Relaxed point defects in InPO4 (Cmcm)

Each is one defect in a periodic cell, named by the atoms that it adds and removes. Nearby atoms may have rearranged, and its site needn't be the most stable one. Unless it was free, the lattice is the bulk crystal's, which may come from another functional.

One interstitial P atom (In16O64P17, charge +4, atomic moments summing to 0.7 μB), loosely relaxed in r2SCAN+rVV10:
97
Lattice="10.6613 0 0 5.3306 -7.9566 -6.7763 5.3306 7.9566 -6.7763" pbc="T T T"
P 13.335 -1.135 -11.87
P 18.658 -1.133 -11.853
O 14.6 -0.209 -11.884
O 19.919 -0.218 -11.876
O 12.051 -0.247 -11.849
O 17.391 -0.204 -11.838
O 13.387 -1.929 -10.581
O 18.669 -1.93 -10.566
O 10.586 2.049 -10.572
O 15.92 2.114 -10.547
In 15.971 0.058 -10.281
In 13.361 -3.963 -10.173
In 10.619 -0.038 -10.24
In 7.986 3.807 -10.15
O 13.234 1.933 -9.978
O 10.632 -2.059 -9.722
O 16.099 -1.954 -9.713
O 7.774 1.72 -9.632
O 14.562 0.241 -8.673
P 13.259 1.133 -8.732
P 16.072 -2.893 -8.564
O 12.054 0.196 -8.605
O 6.675 -3.748 -8.47
O 9.415 4.182 -8.544
O 11.953 4.21 -8.536
O 14.709 4.182 -8.487
O 17.275 4.2 -8.479
P 10.67 5.126 -8.541
P 15.995 5.108 -8.482
O 9.402 -3.752 -8.401
O 11.971 -3.701 -8.44
O 14.772 -3.655 -8.422
P 10.675 -2.826 -8.425
O 9.396 0.257 -8.393
P 8.157 1.141 -8.307
O 6.942 -0.039 -8.077
O 13.354 1.897 -7.365
O 13.346 -5.974 -7.188
O 16.173 -2.008 -7.175
O 10.661 5.884 -7.234
O 15.977 5.881 -7.183
O 7.97 -6.194 -7.091
O 10.653 -2.034 -7.124
O 8.104 1.97 -7.079
In 8.04 -4.206 -6.776
P 6.488 -0.837 -6.808
In 10.879 0.007 -6.793
In 8.064 4.078 -6.803
In 13.288 4.073 -6.817
In 5.354 7.93 -6.779
In 10.691 7.926 -6.77
In 13.3 -3.955 -6.745
In 14.935 0.638 -6.618
O 7.837 -1.779 -6.462
O 5.499 2.237 -6.462
O 5.347 -5.922 -6.382
O 10.619 -5.912 -6.358
O 10.766 2.026 -6.378
O 8.012 6.083 -6.41
O 13.29 6.081 -6.389
O 13.47 -1.867 -6.323
O 6.812 -0.191 -5.283
P 5.318 -5.132 -5.097
P 10.646 -5.097 -5.092
O 4.047 -4.209 -5.093
O 6.603 -4.192 -5.115
O 11.938 -4.224 -5.068
O 9.395 -4.119 -5.116
O 9.385 -0.23 -5.127
P 10.717 2.829 -5.09
P 5.419 2.961 -5.114
O 9.449 3.742 -5.105
O 12.009 3.723 -5.084
O 4.081 3.762 -5.131
O 6.657 3.873 -5.072
P 8.163 -1.073 -5.028
O 12.064 -0.305 -5.019
P 13.302 -1.244 -4.941
O 3.864 -0.236 -4.804
O 5.391 2.048 -3.908
O 7.99 -1.899 -3.834
O 10.702 2.046 -3.796
O 13.285 -2.081 -3.717
In 8.017 -3.965 -3.407
In 2.78 3.968 -3.412
In 10.728 0.023 -3.316
In 5.338 0.073 -3.262
O 5.375 -2.009 -3.042
O 10.608 -2.047 -2.991
O 8.017 1.954 -3
O 2.709 1.94 -2.901
O 1.435 0.149 -1.698
O 3.964 0.192 -1.659
O 6.763 0.26 -1.686
O 9.295 0.268 -1.694
P 2.682 1.077 -1.661
P 8.035 1.186 -1.689

One interstitial In atom (In17O64P16, charge +3), loosely relaxed in r2SCAN+rVV10:
97
Lattice="10.6613 0 0 5.3306 -7.9566 -6.7763 5.3306 7.9566 -6.7763" pbc="T T T"
P 18.658 -1.174 -11.861
P 13.327 -0.977 -11.86
O 17.39 -0.258 -11.861
O 19.925 -0.258 -11.861
O 12.041 -0.114 -11.86
O 14.617 -0.12 -11.858
O 18.658 -1.958 -10.568
O 13.326 -1.777 -10.573
O 10.619 2.063 -10.561
O 16.022 2.057 -10.562
In 10.625 0.023 -10.172
In 16.03 0.016 -10.17
In 13.332 3.924 -10.18
In 7.977 -3.978 -10.136
In 13.334 -3.72 -10.053
O 13.321 1.902 -9.797
O 10.668 -2.024 -9.729
O 15.982 -2.032 -9.724
O 7.987 1.936 -9.696
O 9.385 -3.764 -8.474
O 17.263 -3.768 -8.462
O 11.929 -3.733 -8.452
P 10.637 -2.837 -8.453
O 12.051 0.23 -8.498
O 14.578 0.206 -8.514
P 13.322 1.139 -8.502
O 9.393 4.225 -8.505
O 11.932 4.19 -8.483
O 14.717 4.192 -8.471
O 17.26 4.223 -8.495
P 10.684 5.121 -8.504
P 15.968 5.12 -8.493
O 14.723 -3.732 -8.44
P 16.015 -2.837 -8.443
O 6.707 0.268 -8.371
O 9.259 0.251 -8.388
P 7.988 1.134 -8.433
O 13.319 -6.017 -7.254
O 13.353 1.92 -7.2
O 10.653 5.926 -7.223
O 16.003 5.931 -7.216
O 7.99 -6.057 -7.147
O 10.625 -2.083 -7.14
O 16.035 -2.078 -7.134
O 8.012 2.035 -7.147
In 8.003 4.242 -6.893
In 10.695 -7.939 -6.774
In 15.958 -7.936 -6.774
In 8.002 -4.035 -6.765
In 10.773 -0.058 -6.819
In 15.823 -0.058 -6.818
In 13.307 3.978 -6.81
In 13.322 -3.996 -6.744
O 5.29 -5.897 -6.381
O 10.692 -5.898 -6.383
O 8.003 -1.971 -6.378
O 13.332 -1.926 -6.389
O 10.649 1.98 -6.36
O 13.327 5.998 -6.378
O 7.997 6.184 -6.374
O 5.407 1.971 -6.345
P 5.318 -5.119 -5.084
P 10.67 -5.124 -5.084
O 4.055 -4.188 -5.086
O 6.603 -4.225 -5.084
O 9.392 -4.223 -5.084
O 11.935 -4.197 -5.083
P 7.986 -1.24 -5.084
P 13.311 -1.171 -5.083
O 12.033 -0.265 -5.084
O 6.753 -0.204 -5.083
O 9.185 -0.16 -5.086
O 14.562 -0.219 -5.083
In 7.922 1.641 -5.089
P 5.289 2.798 -5.081
P 10.696 2.785 -5.084
O 6.68 3.617 -5.082
O 9.277 3.559 -5.086
O 4.061 3.708 -5.087
O 11.89 3.753 -5.085
O 8.005 -1.969 -3.787
O 13.333 -1.928 -3.78
O 5.395 1.979 -3.811
O 10.649 1.983 -3.806
In 13.324 -3.998 -3.425
In 5.167 -0.057 -3.35
In 10.772 -0.056 -3.35
O 5.373 -2.079 -3.038
O 10.626 -2.081 -3.028
O 2.685 1.92 -2.969
O 8.009 2.029 -3.028
O 6.708 0.265 -1.795
O 9.26 0.252 -1.781
O 1.39 0.228 -1.672
O 3.917 0.207 -1.656
P 2.66 1.138 -1.668
P 7.988 1.134 -1.738

One interstitial In atom (In17O64P16, charge +1), loosely relaxed in r2SCAN+rVV10:
97
Lattice="10.6613 0 0 5.3306 -7.9566 -6.7763 5.3306 7.9566 -6.7763" pbc="T T T"
P 18.654 -1.172 -11.862
P 13.322 -1.018 -11.862
O 17.378 -0.269 -11.864
O 19.93 -0.269 -11.862
O 12.039 -0.139 -11.864
O 14.606 -0.141 -11.862
O 18.653 -1.952 -10.567
O 13.321 -1.791 -10.56
O 10.645 2.04 -10.564
O 15.998 2.041 -10.563
In 10.64 -0.006 -10.175
In 16.007 -0.005 -10.174
In 13.323 3.853 -10.16
In 7.992 -3.98 -10.133
In 13.326 -3.791 -10.12
O 7.992 1.86 -9.952
O 13.322 1.836 -9.792
O 10.64 -2.044 -9.743
O 16.005 -2.044 -9.742
P 7.992 1.181 -8.605
O 9.396 -3.776 -8.462
O 17.252 -3.775 -8.461
O 12.046 0.197 -8.467
O 14.594 0.19 -8.469
O 6.721 0.282 -8.477
O 9.258 0.273 -8.481
P 13.322 1.095 -8.477
O 11.92 4.181 -8.479
O 14.726 4.181 -8.481
O 9.378 4.266 -8.504
O 17.268 4.261 -8.506
P 10.678 5.132 -8.494
P 15.969 5.13 -8.496
O 11.938 -3.694 -8.435
O 14.711 -3.695 -8.432
P 10.639 -2.826 -8.448
P 16.01 -2.825 -8.446
O 8.002 2.14 -7.437
O 7.991 -6.125 -7.153
O 10.611 -2.034 -7.162
O 16.039 -2.032 -7.162
O 13.329 1.912 -7.205
O 10.679 5.919 -7.203
O 15.971 5.916 -7.203
O 13.319 -6.097 -6.998
In 10.674 -7.955 -6.774
In 7.996 -4.108 -6.782
In 13.323 -3.999 -6.756
In 10.704 -0.002 -6.798
In 15.936 0.001 -6.798
In 13.323 3.972 -6.809
In 7.989 4.159 -6.818
O 5.312 -5.913 -6.381
O 10.666 -5.911 -6.379
O 7.992 -2.086 -6.393
O 13.326 -1.926 -6.376
O 5.415 2.063 -6.353
O 10.577 2.059 -6.353
O 13.324 6.001 -6.378
O 7.991 6.161 -6.384
P 5.32 -5.136 -5.083
P 10.665 -5.134 -5.081
O 6.611 -4.256 -5.083
O 9.377 -4.25 -5.081
O 4.069 -4.196 -5.082
O 11.919 -4.199 -5.081
P 7.99 -1.37 -5.084
P 13.322 -1.143 -5.086
O 6.705 -0.432 -5.085
O 9.274 -0.428 -5.087
O 12.051 -0.219 -5.087
O 14.588 -0.209 -5.088
In 7.99 1.538 -5.088
P 5.312 2.894 -5.08
P 10.673 2.893 -5.082
O 11.994 3.695 -5.084
O 14.651 3.692 -5.083
O 6.495 3.937 -5.076
O 9.488 3.934 -5.082
O 7.994 -2.082 -3.773
O 13.327 -1.923 -3.794
O 5.406 2.059 -3.811
O 10.579 2.061 -3.811
In 13.325 -3.995 -3.407
In 5.273 -0.006 -3.376
In 10.704 -0.005 -3.376
O 5.376 -2.038 -3.007
O 10.612 -2.037 -3.007
O 2.663 1.916 -2.964
O 7.994 2.143 -2.737
O 1.384 0.196 -1.707
O 3.933 0.191 -1.704
O 6.72 0.281 -1.697
O 9.256 0.276 -1.696
P 2.66 1.095 -1.695
P 7.989 1.183 -1.57
In 10.637 -0.001 0

One interstitial In atom (In17O64P16, charge +2, atomic moments summing to 0.8 μB), loosely relaxed in r2SCAN+rVV10:
97
Lattice="10.6613 0 0 5.3306 -7.9566 -6.7763 5.3306 7.9566 -6.7763" pbc="T T T"
P 18.658 -1.175 -11.861
P 13.327 -0.98 -11.86
O 17.385 -0.268 -11.862
O 19.928 -0.264 -11.862
O 12.036 -0.12 -11.861
O 14.613 -0.113 -11.858
O 18.66 -1.959 -10.568
O 13.329 -1.766 -10.564
O 10.631 2.05 -10.563
O 16.016 2.052 -10.563
In 10.627 0.009 -10.167
In 16.024 0.012 -10.166
In 13.323 3.876 -10.17
In 7.984 -3.985 -10.132
In 13.316 -3.733 -10.072
O 7.993 1.905 -9.823
O 13.323 1.859 -9.793
O 10.659 -2.038 -9.735
O 15.999 -2.037 -9.735
O 9.387 -3.77 -8.469
O 17.251 -3.779 -8.466
O 12.05 0.204 -8.48
O 14.592 0.196 -8.485
P 13.323 1.108 -8.487
P 7.993 1.178 -8.509
O 11.92 4.179 -8.479
O 14.718 4.187 -8.474
O 17.258 4.236 -8.508
O 9.38 4.253 -8.506
P 10.68 5.127 -8.498
P 15.966 5.122 -8.499
O 11.927 -3.719 -8.437
O 14.711 -3.706 -8.438
P 10.634 -2.834 -8.446
P 16.011 -2.831 -8.446
O 6.722 0.287 -8.417
O 9.257 0.275 -8.424
O 8.005 2.101 -7.274
O 7.992 -6.1 -7.153
O 13.332 1.91 -7.2
O 10.671 5.923 -7.211
O 15.995 5.919 -7.211
O 13.325 -6.051 -7.123
O 10.614 -2.059 -7.149
O 16.04 -2.056 -7.149
In 7.985 4.224 -6.871
In 10.687 -7.943 -6.777
In 15.96 -7.946 -6.78
In 7.992 -4.083 -6.775
In 13.322 -3.991 -6.75
In 10.743 -0.034 -6.805
In 15.888 -0.032 -6.805
In 13.313 3.969 -6.812
O 5.301 -5.906 -6.382
O 10.685 -5.904 -6.382
O 7.994 -2.047 -6.389
O 13.329 -1.92 -6.38
O 5.415 2.019 -6.352
O 10.587 2.017 -6.354
O 13.33 5.995 -6.377
O 8.002 6.192 -6.38
P 5.316 -5.13 -5.084
P 10.67 -5.128 -5.084
O 4.06 -4.194 -5.085
O 6.603 -4.244 -5.084
O 9.382 -4.244 -5.084
O 11.926 -4.191 -5.084
P 7.989 -1.329 -5.085
P 13.321 -1.15 -5.084
O 6.728 -0.343 -5.085
O 9.242 -0.331 -5.086
O 12.05 -0.229 -5.084
O 14.582 -0.213 -5.083
In 7.976 1.556 -5.085
P 5.312 2.847 -5.084
P 10.667 2.842 -5.084
O 4.029 3.698 -5.085
O 11.936 3.718 -5.084
O 6.598 3.786 -5.085
O 9.366 3.762 -5.083
O 7.996 -2.045 -3.779
O 13.328 -1.921 -3.788
O 5.415 2.019 -3.816
O 10.587 2.018 -3.813
In 13.323 -3.992 -3.419
In 5.231 -0.032 -3.364
In 10.74 -0.035 -3.367
O 5.378 -2.057 -3.02
O 10.613 -2.061 -3.02
O 2.669 1.913 -2.969
O 8.001 2.101 -2.895
O 1.388 0.204 -1.693
O 3.929 0.196 -1.686
O 6.721 0.286 -1.749
O 9.256 0.274 -1.745
P 2.661 1.108 -1.685
P 7.992 1.178 -1.66

O in place of one P atom (In16O65P15, charge +1), loosely relaxed in r2SCAN+rVV10:
96
Lattice="10.6613 0 0 5.3306 -7.9566 -6.7763 5.3306 7.9566 -6.7763" pbc="T T T"
P 13.319 -1.154 -11.859
P 18.652 -1.156 -11.858
O 12.029 -0.233 -11.861
O 14.578 -0.235 -11.858
O 17.387 -0.248 -11.859
O 19.936 -0.222 -11.859
O 10.65 2.17 -10.686
O 13.3 -1.936 -10.568
O 18.683 -1.936 -10.566
O 16.005 2.031 -10.566
In 10.651 -0.116 -10.18
In 15.984 -0.017 -10.173
In 13.339 3.987 -10.155
In 18.627 3.968 -10.135
O 10.66 -2.141 -9.797
O 15.99 -2.062 -9.797
O 8.064 1.917 -9.807
O 13.266 1.931 -9.814
O 9.383 -3.785 -8.466
O 11.928 -3.796 -8.473
O 14.716 -3.736 -8.474
O 17.261 -3.74 -8.474
P 10.659 -2.885 -8.48
P 15.99 -2.825 -8.488
O 6.733 0.243 -8.504
O 9.292 0.219 -8.513
O 12.017 0.238 -8.526
O 14.576 0.241 -8.509
P 8.012 1.135 -8.508
P 13.304 1.145 -8.518
O 9.384 4.222 -8.465
O 11.928 4.215 -8.466
O 14.711 4.174 -8.473
O 17.256 4.156 -8.462
P 10.659 5.132 -8.453
P 15.989 5.071 -8.458
O 10.669 -2.058 -7.217
O 15.995 -2.009 -7.219
O 8.02 1.922 -7.221
O 13.301 1.924 -7.226
O 7.935 -6.032 -7.126
O 13.397 -6.04 -7.135
O 15.992 5.82 -7.145
O 10.662 5.896 -7.146
In 8.01 -3.977 -6.788
In 13.3 -3.989 -6.801
In 10.663 -0.019 -6.778
In 15.984 0.009 -6.792
In 8.008 3.96 -6.767
In 13.307 3.962 -6.772
In 15.976 7.844 -6.763
In 10.652 7.941 -6.769
O 10.676 -5.925 -6.374
O 13.333 -1.957 -6.373
O 8.014 -1.934 -6.37
O 5.328 2.04 -6.376
O 10.664 2.021 -6.373
O 7.972 6.018 -6.371
O 13.353 6.019 -6.371
O 5.321 -5.783 -6.252
O 5.302 -5.139 -5.08
P 10.668 -5.138 -5.082
O 9.4 -4.227 -5.082
O 11.942 -4.223 -5.081
O 4.067 -4.039 -5.078
O 6.632 -3.916 -5.086
P 13.336 -1.164 -5.084
P 7.991 -1.138 -5.079
O 12.052 -0.268 -5.081
O 6.715 -0.245 -5.082
O 9.265 -0.228 -5.085
O 14.597 -0.246 -5.084
P 5.326 2.825 -5.082
P 10.661 2.805 -5.08
O 4.047 3.726 -5.083
O 6.606 3.727 -5.082
O 9.388 3.717 -5.08
O 11.93 3.723 -5.081
O 13.337 -1.959 -3.795
O 8.019 -1.924 -3.785
O 5.326 2.04 -3.788
O 10.665 2.017 -3.789
In 5.321 0.008 -3.375
In 10.658 -0.024 -3.388
In 8.006 3.963 -3.395
In 13.31 3.963 -3.393
O 10.675 -2.063 -2.949
O 5.336 -2.011 -2.947
O 2.64 1.925 -2.938
O 8.018 1.923 -2.945
O 3.912 0.236 -1.658
O 6.729 0.247 -1.661
O 9.287 0.217 -1.654
P 8.01 1.136 -1.658
O 1.352 0.239 -1.641
P 2.64 1.143 -1.648

O in place of one P atom (In16O65P15, charge -1), loosely relaxed in r2SCAN+rVV10:
96
Lattice="10.6613 0 0 5.3306 -7.9566 -6.7763 5.3306 7.9566 -6.7763" pbc="T T T"
P 13.332 -1.201 -11.859
P 18.644 -1.201 -11.858
O 12.042 -0.314 -11.858
O 14.583 -0.271 -11.86
O 17.384 -0.287 -11.858
O 19.924 -0.297 -11.858
O 10.682 1.93 -10.67
O 13.329 -1.979 -10.565
O 18.664 -1.98 -10.565
O 16.005 2.003 -10.577
In 10.651 -0.146 -10.174
In 15.982 -0.013 -10.17
O 10.665 -2.164 -9.781
O 15.996 -2.059 -9.805
O 8.039 1.942 -9.769
O 13.302 1.943 -9.768
O 17.252 -3.751 -8.492
O 14.711 -3.731 -8.489
P 15.988 -2.834 -8.503
O 6.727 0.237 -8.497
O 9.28 0.215 -8.499
O 12.032 0.228 -8.504
O 14.587 0.226 -8.492
P 8.008 1.135 -8.5
P 13.313 1.135 -8.499
O 14.702 4.18 -8.51
O 17.263 4.163 -8.508
P 15.987 5.066 -8.494
O 9.372 -3.776 -8.429
O 11.933 -3.794 -8.431
P 10.657 -2.891 -8.446
O 9.38 4.225 -8.45
O 11.921 4.206 -8.447
P 10.656 5.124 -8.437
O 7.972 -6.013 -7.172
O 13.368 -6.017 -7.173
O 10.669 -2.034 -7.21
O 16 -2.02 -7.236
O 8.011 1.897 -7.19
O 13.314 1.896 -7.189
O 15.995 5.795 -7.161
O 10.665 5.902 -7.138
In 5.333 -0.006 -6.779
In 10.661 0.003 -6.777
In 7.985 3.935 -6.793
In 13.323 3.935 -6.795
In 15.983 7.813 -6.767
In 10.656 7.947 -6.773
In 7.943 -3.935 -6.727
In 13.351 -3.938 -6.726
O 10.673 -5.949 -6.364
O 8.074 -1.815 -6.398
O 13.266 -1.817 -6.398
O 5.332 2.043 -6.378
O 10.663 2.06 -6.38
O 7.997 5.975 -6.374
O 13.333 5.976 -6.375
O 5.335 -6.024 -6.269
O 5.326 -5.345 -5.08
P 10.655 -5.138 -5.081
O 9.403 -4.238 -5.08
O 11.878 -4.196 -5.08
O 6.758 -3.861 -5.082
O 14.535 -3.901 -5.08
P 8.024 -1.078 -5.082
P 13.308 -1.078 -5.083
O 6.72 -0.2 -5.083
O 14.609 -0.196 -5.083
O 9.283 -0.131 -5.081
O 12.047 -0.135 -5.084
P 5.327 2.82 -5.081
P 10.658 2.834 -5.082
O 4.047 3.717 -5.082
O 6.601 3.727 -5.081
O 9.376 3.731 -5.082
O 11.934 3.742 -5.082
O 8.071 -1.814 -3.765
O 13.264 -1.814 -3.766
O 5.332 2.04 -3.786
O 10.664 2.059 -3.784
In 7.941 -3.934 -3.436
In 13.349 -3.934 -3.436
In 5.334 -0.009 -3.387
In 10.667 0.002 -3.387
In 2.662 3.936 -3.369
In 7.986 3.938 -3.37
O 10.668 -2.036 -2.956
O 2.652 1.898 -2.974
O 8.011 1.899 -2.975
O 5.337 -2.022 -2.931
O 1.375 0.227 -1.659
O 3.929 0.229 -1.673
O 6.73 0.234 -1.672
O 9.284 0.218 -1.667
P 2.654 1.137 -1.664
P 8.009 1.135 -1.667

O in place of one P atom (In16O65P15, charge -3), loosely relaxed in r2SCAN+rVV10:
96
Lattice="10.6613 0 0 5.3306 -7.9566 -6.7763 5.3306 7.9566 -6.7763" pbc="T T T"
P 13.339 -1.175 -11.857
P 18.667 -1.224 -11.859
O 19.962 -0.387 -11.857
O 12.089 -0.261 -11.857
O 14.631 -0.296 -11.858
O 17.432 -0.259 -11.86
O 10.569 2.063 -10.677
O 13.327 -1.977 -10.574
O 18.614 -2.01 -10.572
O 16 1.998 -10.578
In 16.043 -0.01 -10.163
In 10.66 0.051 -10.166
O 15.988 -2.067 -9.847
O 10.62 -2.022 -9.756
O 7.995 2.009 -9.671
O 13.339 1.951 -9.737
O 14.725 -3.77 -8.551
P 15.989 -2.853 -8.553
O 9.356 -3.785 -8.493
O 17.252 -3.753 -8.519
O 11.911 -3.727 -8.483
P 10.613 -2.85 -8.486
O 6.785 0.206 -8.477
O 12.121 0.188 -8.519
O 14.668 0.253 -8.475
P 13.371 1.126 -8.486
O 14.691 4.172 -8.45
O 17.246 4.228 -8.463
P 15.949 5.106 -8.458
O 9.33 0.294 -8.408
P 8.042 1.156 -8.425
O 9.399 4.186 -8.392
O 11.925 4.204 -8.42
P 10.662 5.104 -8.39
O 13.323 -5.944 -7.27
O 15.944 -2.043 -7.289
O 8.009 -6.005 -7.203
O 10.532 -2.082 -7.197
O 13.319 1.868 -7.165
O 15.956 5.932 -7.186
O 7.945 1.909 -7.113
O 10.659 5.892 -7.097
In 5.331 -7.91 -6.771
In 5.416 -0.056 -6.755
In 7.95 3.95 -6.781
In 13.314 3.909 -6.789
In 10.709 7.947 -6.778
In 7.901 -3.94 -6.678
In 13.458 -3.899 -6.747
In 10.928 -0.105 -6.719
O 13.046 -1.772 -6.553
O 10.667 -5.958 -6.361
O 7.991 -1.788 -6.403
O 5.282 2.002 -6.369
O 10.654 1.986 -6.374
O 13.288 5.947 -6.37
O 7.996 5.979 -6.364
O 5.235 -5.897 -6.265
O 4.431 -5.766 -5.083
P 10.719 -5.142 -5.082
O 12.057 -4.354 -5.082
O 9.546 -4.15 -5.082
O 6.729 -3.977 -5.08
O 14.377 -3.025 -5.088
P 13.467 -1.441 -5.079
P 8.075 -1.06 -5.082
O 4.081 -0.472 -5.082
O 9.402 -0.238 -5.084
O 12.244 -0.172 -5.073
O 6.824 -0.083 -5.08
P 5.296 2.789 -5.082
P 10.643 2.766 -5.083
O 4.034 3.708 -5.083
O 6.561 3.707 -5.083
O 9.369 3.683 -5.086
O 11.919 3.686 -5.084
O 7.998 -1.789 -3.762
O 5.284 2.004 -3.794
O 10.651 1.995 -3.785
O 13.06 -1.781 -3.605
In 7.906 -3.94 -3.486
In 2.81 -3.906 -3.424
In 5.412 -0.054 -3.408
In 10.913 -0.096 -3.44
In 7.95 3.948 -3.388
In 13.31 3.91 -3.377
O 7.944 1.909 -3.051
O 10.538 -2.08 -2.969
O 2.658 1.869 -2.999
O 5.289 -2.044 -2.879
O 9.326 0.295 -1.752
O 6.782 0.208 -1.688
O 4.004 0.252 -1.689
P 2.708 1.127 -1.678
P 8.039 1.158 -1.738
O 1.457 0.19 -1.644

O in place of one P atom (In16O65P15, charge -5), loosely relaxed in r2SCAN+rVV10:
96
Lattice="10.6613 0 0 5.3306 -7.9566 -6.7763 5.3306 7.9566 -6.7763" pbc="T T T"
P 13.369 -1.232 -11.934
P 18.701 -1.106 -11.868
O 12.02 -0.508 -11.923
O 14.56 -0.213 -11.929
O 17.392 -0.243 -11.854
O 19.933 -0.167 -11.867
O 11.706 1.93 -11.717
O 13.478 -2.009 -10.644
O 18.754 -1.935 -10.602
O 10.778 1.955 -10.559
O 16.066 2.076 -10.479
In 15.896 0.087 -10.21
In 8.034 -3.976 -10.072
In 10.784 -0.045 -10.136
O 16.086 -1.926 -9.902
O 10.862 -2.086 -9.803
O 8.052 2.02 -9.732
O 13.41 2.065 -9.616
P 15.999 -2.776 -8.662
O 9.546 -3.837 -8.648
O 17.166 -3.759 -8.633
O 14.655 -3.524 -8.647
O 9.234 0.193 -8.566
O 12.034 -3.833 -8.459
P 10.754 -2.927 -8.522
O 17.352 0.291 -8.537
P 7.997 1.136 -8.521
O 12.081 0.277 -8.401
O 14.598 0.253 -8.44
P 13.317 1.185 -8.39
O 9.503 4.162 -8.383
O 6.705 4.264 -8.394
O 12.022 4.289 -8.416
O 14.83 4.293 -8.352
P 10.723 5.14 -8.394
P 16.112 5.213 -8.367
O 10.758 -2.095 -7.275
O 16.054 -2.048 -7.323
O 12.903 -6.26 -7.154
O 7.73 -5.925 -7.2
O 15.446 -5.592 -7.227
O 8.035 1.842 -7.177
O 16.084 6.106 -7.158
O 13.382 1.949 -7.083
O 10.711 5.986 -7.144
In 10.715 -7.825 -6.805
In 13.6 -4.263 -6.77
In 5.349 -0.047 -6.777
In 8.053 3.882 -6.788
In 5.374 -7.507 -6.683
In 13.396 3.996 -6.75
In 10.181 -0.213 -6.643
O 8.253 -1.524 -6.511
O 13.297 -2.051 -6.402
O 10.695 1.907 -6.363
O 5.38 2.013 -6.396
O 8.138 5.919 -6.426
O 13.348 6.037 -6.366
O 10.45 -5.871 -6.223
In 6.061 -4.36 -6.174
O 4.188 -3.928 -5.157
P 13.202 -1.196 -5.177
O 14.427 -0.17 -5.214
O 12.106 -4.36 -5.093
O 11.869 -0.405 -5.137
P 10.708 2.717 -5.089
P 5.349 2.779 -5.093
O 9.41 3.619 -5.087
O 4.099 3.699 -5.069
O 6.621 3.69 -5.093
O 11.952 3.68 -5.095
P 10.711 -5.037 -4.981
O 7.042 -3.007 -5.029
P 7.831 -1.373 -5.05
O 6.494 -0.479 -5.01
O 9.019 0 -4.916
O 9.644 -3.981 -4.831
O 13.374 -1.847 -3.801
O 5.373 1.949 -3.838
O 10.729 1.975 -3.78
O 8.267 -1.727 -3.586
In 2.978 -3.928 -3.516
In 8.118 -3.854 -3.401
In 5.019 -0.086 -3.431
In 10.391 -0.082 -3.352
In 7.969 3.919 -3.408
O 2.697 1.914 -3.006
O 5.289 -2.076 -2.923
O 10.823 -2.056 -2.933
O 8.028 1.908 -2.902
O 6.575 0.133 -1.878
O 11.957 0.265 -1.752
P 7.859 1.009 -1.703
P 2.537 1.209 -1.663
O 9.106 0.106 -1.59
O 3.841 0.294 -1.598

O in place of one P atom (In16O65P15, charge -2, atomic moments summing to 0.9 μB), loosely relaxed in r2SCAN+rVV10:
96
Lattice="10.6613 0 0 5.3306 -7.9566 -6.7763 5.3306 7.9566 -6.7763" pbc="T T T"
P 13.348 -1.183 -11.857
P 18.677 -1.21 -11.859
O 12.09 -0.264 -11.858
O 14.633 -0.299 -11.857
O 17.438 -0.252 -11.861
O 19.968 -0.344 -11.857
O 10.65 2.065 -10.714
O 13.324 -1.977 -10.571
O 18.636 -1.997 -10.572
O 15.988 1.999 -10.575
In 10.689 0.01 -10.167
In 16.051 -0.019 -10.165
O 10.616 -2.056 -9.777
O 15.998 -2.074 -9.836
O 13.326 1.932 -9.766
O 8.033 2.026 -9.713
O 9.35 -3.803 -8.5
O 14.711 -3.752 -8.532
O 17.243 -3.757 -8.501
O 11.901 -3.73 -8.475
P 10.599 -2.86 -8.492
P 15.981 -2.846 -8.533
O 6.809 0.217 -8.502
O 12.129 0.172 -8.54
O 9.358 0.315 -8.453
O 14.676 0.264 -8.484
P 13.374 1.122 -8.499
P 8.061 1.175 -8.463
O 17.235 4.225 -8.471
P 15.934 5.096 -8.451
O 9.383 4.206 -8.411
O 11.915 4.199 -8.442
O 14.684 4.154 -8.444
P 10.654 5.112 -8.409
O 15.944 -2.026 -7.274
O 7.997 -6.024 -7.174
O 13.363 -5.927 -7.227
O 10.502 -2.076 -7.213
O 13.305 1.876 -7.19
O 15.951 5.898 -7.165
O 7.96 1.914 -7.144
O 10.672 5.886 -7.108
In 5.356 -7.95 -6.77
In 13.387 -3.851 -6.758
In 5.43 -0.038 -6.76
In 7.955 3.946 -6.78
In 13.29 3.912 -6.784
In 10.713 7.939 -6.775
In 7.928 -3.97 -6.714
In 10.952 -0.108 -6.719
O 13.015 -1.731 -6.544
O 10.656 -5.956 -6.367
O 7.952 -1.867 -6.383
O 5.289 2.01 -6.37
O 10.64 1.972 -6.375
O 7.996 5.981 -6.368
O 13.309 5.957 -6.367
O 5.315 -5.894 -6.224
O 4.547 -5.693 -5.081
P 10.691 -5.151 -5.082
O 11.993 -4.309 -5.082
O 9.48 -4.187 -5.082
O 6.71 -4.066 -5.085
O 14.323 -3.011 -5.087
P 13.463 -1.383 -5.077
P 8.069 -1.104 -5.081
O 4.1 -0.454 -5.082
O 9.411 -0.318 -5.082
O 6.85 -0.098 -5.079
O 12.258 -0.113 -5.073
P 5.293 2.796 -5.082
P 10.632 2.751 -5.083
O 4.022 3.702 -5.083
O 6.559 3.716 -5.084
O 9.362 3.673 -5.086
O 11.906 3.678 -5.085
O 7.958 -1.868 -3.779
O 5.291 2.014 -3.791
O 10.639 1.982 -3.785
O 13.028 -1.737 -3.61
In 7.927 -3.972 -3.453
In 2.734 -3.855 -3.411
In 10.937 -0.1 -3.439
In 5.424 -0.035 -3.403
In 7.957 3.944 -3.389
In 13.286 3.913 -3.386
O 10.508 -2.073 -2.952
O 2.643 1.878 -2.974
O 7.959 1.914 -3.019
O 5.289 -2.026 -2.893
O 6.803 0.221 -1.661
O 4.009 0.262 -1.681
O 9.352 0.312 -1.707
P 2.709 1.124 -1.665
P 8.057 1.176 -1.699
O 1.461 0.179 -1.624
